Relaxed structures: Fd-3m C(110) on Pcca BiGaO3(001)

6 cells of C(110) on 2 of BiGaO3(001), with [1-10] along [010]; the film is strained by +2.2% and +1.4% in the plane and −0.1% along its normal. The learned potential PET-MAD placed the film on the substrate, for up to three pairs of terminations. DFT then relaxed up to 6 Å on each side of the interface, with the rest of the substrate held and the rest of the film rigid, and the same atoms of each slab alone.

The interface (Bi16C132Ga16H12O48), relaxed in r2SCAN+rVV10:
224
Lattice="5.1431 0 0 0 10.8267 0 0 0 48" pbc="T T F"
O 3.397 3.028 6.954
O 3.397 8.441 6.954
Bi 4.869 4.145 7.965
Bi 4.869 9.559 7.965
Ga 2.709 2.04 8.296
Ga 2.709 7.453 8.296
O 0.915 2.176 8.612
O 0.915 7.589 8.612
O 3.631 0.543 8.884
O 3.631 5.956 8.884
O 3.619 3.261 9.58
O 3.619 8.675 9.58
O 0.881 4.848 10.075
O 0.881 10.261 10.075
Bi 5.062 1.34 10.383
Bi 5.062 6.754 10.383
Ga 2.452 4.161 10.725
Ga 2.452 9.574 10.725
O 1.88 2.678 11.739
O 1.88 8.091 11.739
O 3.313 5.403 11.798
O 3.313 10.816 11.798
Ga 2.572 1.353 12.851
Ga 2.572 6.767 12.851
Bi 0 4.06 13.116
Bi 0 9.473 13.116
O 1.187 0.512 13.738
O 3.956 2.194 13.738
O 1.187 5.926 13.738
O 3.956 7.608 13.738
O 1.187 3.219 14.745
O 3.956 4.901 14.745
O 1.187 8.632 14.745
O 3.956 10.315 14.745
Bi 0 1.353 15.367
Bi 0 6.767 15.367
Ga 2.572 4.06 15.632
Ga 2.572 9.473 15.632
O 1.854 0 16.711
O 3.289 2.707 16.711
O 1.854 5.413 16.711
O 3.289 8.12 16.711
Ga 2.572 1.353 17.79
Ga 2.572 6.767 17.79
Bi 0 4.06 18.055
Bi 0 9.473 18.055
O 3.956 0.512 18.677
O 1.187 2.194 18.677
O 3.956 5.926 18.677
O 1.187 7.608 18.677
O 3.956 3.219 19.684
O 1.187 4.901 19.684
O 3.956 8.632 19.684
O 1.187 10.315 19.684
Bi 0 1.353 20.305
Bi 0 6.767 20.305
Ga 2.572 4.06 20.571
Ga 2.572 9.473 20.571
O 1.741 2.654 21.439
O 1.908 8.059 21.711
O 3.242 10.807 21.679
O 3.188 5.305 21.818
Ga 2.561 1.476 22.633
Bi 0.097 4.177 22.828
Ga 2.707 6.83 22.853
O 4.221 2.279 23.026
Bi 0.128 9.462 23.154
O 4.285 7.449 23.558
O 1.36 0.495 23.68
O 1.642 3.059 24.019
O 1.707 5.896 24.171
O 4.333 4.631 24.744
O 1.434 8.676 24.758
O 4.092 10.393 24.751
Ga 2.543 4.377 24.949
Bi 0.116 1.61 25.002
Bi 0.159 6.854 25.597
Ga 2.651 9.758 25.719
O 1.595 0.364 26.386
O 1.776 3.772 26.518
C 1.696 0.995 27.628
C 2.977 8.985 27.61
C 4.266 1.083 27.744
C 1.741 4.564 27.658
C 0.429 5.398 27.709
C 3.034 5.397 27.734
C 1.684 8.201 27.746
C 4.29 8.224 27.721
C 0.396 1.77 27.821
C 3.012 1.756 27.804
C 4.291 4.709 27.79
C 0.421 8.908 27.805
C 4.27 0 28.826
C 4.286 3.622 28.835
C 0.421 10.002 28.823
C 2.99 9.961 28.838
C 1.707 0.026 28.87
C 0.437 2.783 28.875
C 2.988 2.778 28.865
C 1.719 3.655 28.9
C 0.436 6.359 28.878
C 2.999 6.377 28.863
C 1.712 7.219 28.871
C 4.282 7.228 28.864
C 1.71 0.94 30.13
C 4.279 0.939 30.128
C 0.422 1.84 30.149
C 2.997 1.838 30.147
C 1.715 4.556 30.144
C 4.281 4.561 30.137
C 0.425 5.45 30.145
C 3.002 5.454 30.144
C 1.711 8.159 30.136
C 4.286 8.159 30.132
C 0.425 9.054 30.137
C 2.996 9.058 30.124
C 1.71 0.04 31.391
C 4.282 0.04 31.391
C 0.424 2.747 31.391
C 2.996 2.747 31.391
C 1.71 3.649 31.391
C 4.282 3.649 31.391
C 0.424 6.356 31.391
C 2.996 6.356 31.391
C 1.71 7.258 31.391
C 4.282 7.258 31.391
C 0.424 9.965 31.391
C 2.996 9.965 31.391
C 1.71 0.943 32.648
C 4.282 0.943 32.648
C 0.424 1.845 32.648
C 2.996 1.845 32.648
C 1.71 4.551 32.648
C 4.282 4.551 32.648
C 0.424 5.454 32.648
C 2.996 5.454 32.648
C 1.71 8.16 32.648
C 4.282 8.16 32.648
C 0.424 9.062 32.648
C 2.996 9.062 32.648
C 1.71 0.04 33.904
C 4.282 0.04 33.904
C 0.424 2.747 33.904
C 2.996 2.747 33.904
C 1.71 3.649 33.904
C 4.282 3.649 33.904
C 0.424 6.356 33.904
C 2.996 6.356 33.904
C 1.71 7.258 33.904
C 4.282 7.258 33.904
C 0.424 9.965 33.904
C 2.996 9.965 33.904
C 1.71 0.943 35.161
C 4.282 0.943 35.161
C 0.424 1.845 35.161
C 2.996 1.845 35.161
C 1.71 4.551 35.161
C 4.282 4.551 35.161
C 0.424 5.454 35.161
C 2.996 5.454 35.161
C 1.71 8.16 35.161
C 4.282 8.16 35.161
C 0.424 9.062 35.161
C 2.996 9.062 35.161
C 1.71 0.04 36.418
C 4.282 0.04 36.418
C 0.424 2.747 36.418
C 2.996 2.747 36.418
C 1.71 3.649 36.418
C 4.282 3.649 36.418
C 0.424 6.356 36.418
C 2.996 6.356 36.418
C 1.71 7.258 36.418
C 4.282 7.258 36.418
C 0.424 9.965 36.418
C 2.996 9.965 36.418
C 1.71 0.942 37.67
C 4.282 0.942 37.67
C 0.424 1.845 37.669
C 2.996 1.845 37.669
C 1.71 4.551 37.67
C 4.282 4.551 37.67
C 0.424 5.454 37.669
C 2.996 5.454 37.669
C 1.71 8.16 37.67
C 4.282 8.16 37.67
C 0.424 9.063 37.669
C 2.996 9.063 37.669
C 1.71 0.037 38.924
C 4.282 0.037 38.924
C 0.424 2.751 38.924
C 2.996 2.751 38.924
C 1.71 3.645 38.924
C 4.282 3.645 38.924
C 0.424 6.36 38.924
C 2.996 6.36 38.924
C 1.71 7.254 38.924
C 4.282 7.254 38.924
C 0.424 9.969 38.924
C 2.996 9.969 38.924
C 1.71 0.966 40.145
C 4.282 0.966 40.145
C 0.424 1.822 40.145
C 2.996 1.822 40.145
C 1.71 4.575 40.145
C 4.282 4.575 40.145
C 0.424 5.431 40.145
C 2.996 5.431 40.145
C 1.71 8.184 40.145
C 4.282 8.184 40.145
C 0.424 9.04 40.145
C 2.996 9.04 40.145
H 1.71 0.371 41.061
H 4.282 0.371 41.061
H 0.425 2.416 41.061
H 2.997 2.416 41.061
H 1.71 3.98 41.061
H 4.282 3.98 41.061
H 0.425 6.025 41.061
H 2.997 6.025 41.061
H 1.71 7.589 41.061
H 4.282 7.589 41.061
H 0.425 9.634 41.061
H 2.997 9.634 41.061

The strained slab of Fd-3m C(110) alone (C132H12), relaxed in r2SCAN+rVV10:
144
Lattice="5.1431 0 0 0 10.8267 0 0 0 26.88" pbc="T T F"
C 1.668 0.981 6.822
C 4.24 0.981 6.822
C 2.954 1.649 6.822
C 0.382 1.65 6.822
C 1.67 4.59 6.822
C 4.242 4.59 6.822
C 0.384 5.259 6.821
C 2.956 5.258 6.822
C 1.67 8.198 6.823
C 4.241 8.199 6.822
C 0.384 8.867 6.822
C 2.955 8.867 6.823
C 0.385 2.708 7.859
C 2.955 2.707 7.859
C 1.671 3.535 7.862
C 4.241 3.534 7.859
C 0.384 6.316 7.859
C 2.957 6.315 7.859
C 1.67 7.142 7.861
C 4.242 7.143 7.859
C 0.384 9.925 7.858
C 2.954 9.925 7.859
C 1.669 10.752 7.861
C 4.24 10.751 7.859
C 1.671 0.871 9.153
C 4.242 0.87 9.151
C 0.384 1.765 9.153
C 2.957 1.765 9.153
C 1.671 4.481 9.153
C 4.242 4.479 9.151
C 0.384 5.374 9.153
C 2.957 5.373 9.153
C 1.67 8.09 9.152
C 4.242 8.088 9.152
C 0.384 8.983 9.152
C 2.957 8.983 9.153
C 0.384 2.672 10.402
C 2.955 2.672 10.402
C 1.67 3.574 10.402
C 4.241 3.574 10.402
C 0.384 6.281 10.402
C 2.955 6.281 10.402
C 1.67 7.183 10.402
C 4.241 7.183 10.402
C 0.384 9.89 10.402
C 2.955 9.89 10.402
C 1.67 10.792 10.402
C 4.241 10.792 10.402
C 1.67 0.868 11.659
C 4.241 0.868 11.659
C 0.384 1.77 11.659
C 2.955 1.77 11.659
C 1.67 4.476 11.659
C 4.241 4.476 11.659
C 0.384 5.379 11.659
C 2.955 5.379 11.659
C 1.67 8.085 11.659
C 4.241 8.085 11.659
C 0.384 8.988 11.659
C 2.955 8.988 11.659
C 0.384 2.672 12.916
C 2.955 2.672 12.916
C 1.67 3.574 12.916
C 4.241 3.574 12.916
C 0.384 6.281 12.916
C 2.955 6.281 12.916
C 1.67 7.183 12.916
C 4.241 7.183 12.916
C 0.384 9.89 12.916
C 2.955 9.89 12.916
C 1.67 10.792 12.916
C 4.241 10.792 12.916
C 1.67 0.868 14.172
C 4.241 0.868 14.172
C 0.384 1.77 14.172
C 2.955 1.77 14.172
C 1.67 4.476 14.172
C 4.241 4.476 14.172
C 0.384 5.379 14.172
C 2.955 5.379 14.172
C 1.67 8.085 14.172
C 4.241 8.085 14.172
C 0.384 8.988 14.172
C 2.955 8.988 14.172
C 0.384 2.672 15.429
C 2.955 2.672 15.429
C 1.67 3.574 15.429
C 4.241 3.574 15.429
C 0.384 6.281 15.429
C 2.955 6.281 15.429
C 1.67 7.183 15.429
C 4.241 7.183 15.429
C 0.384 9.89 15.429
C 2.955 9.89 15.429
C 1.67 10.792 15.429
C 4.241 10.792 15.429
C 1.67 0.867 16.681
C 4.241 0.867 16.681
C 0.384 1.77 16.681
C 2.955 1.77 16.681
C 1.67 4.476 16.681
C 4.241 4.476 16.681
C 0.384 5.379 16.681
C 2.955 5.379 16.681
C 1.67 8.085 16.681
C 4.241 8.085 16.681
C 0.384 8.988 16.681
C 2.955 8.988 16.681
C 0.384 2.676 17.935
C 2.955 2.676 17.935
C 1.67 3.571 17.935
C 4.241 3.571 17.935
C 0.384 6.285 17.935
C 2.955 6.285 17.935
C 1.67 7.179 17.935
C 4.241 7.179 17.935
C 0.384 9.894 17.935
C 2.955 9.894 17.935
C 1.67 10.788 17.935
C 4.241 10.788 17.935
C 1.67 0.891 19.156
C 4.241 0.891 19.156
C 0.384 1.747 19.156
C 2.955 1.747 19.156
C 1.67 4.5 19.156
C 4.241 4.5 19.156
C 0.384 5.356 19.156
C 2.955 5.356 19.156
C 1.67 8.109 19.156
C 4.241 8.109 19.156
C 0.384 8.965 19.156
C 2.955 8.965 19.156
H 1.669 0.296 20.073
H 4.241 0.296 20.073
H 0.385 2.341 20.073
H 2.956 2.341 20.073
H 1.669 3.905 20.073
H 4.241 3.905 20.073
H 0.385 5.95 20.073
H 2.956 5.95 20.073
H 1.669 7.514 20.073
H 4.241 7.514 20.073
H 0.385 9.559 20.073
H 2.956 9.559 20.073
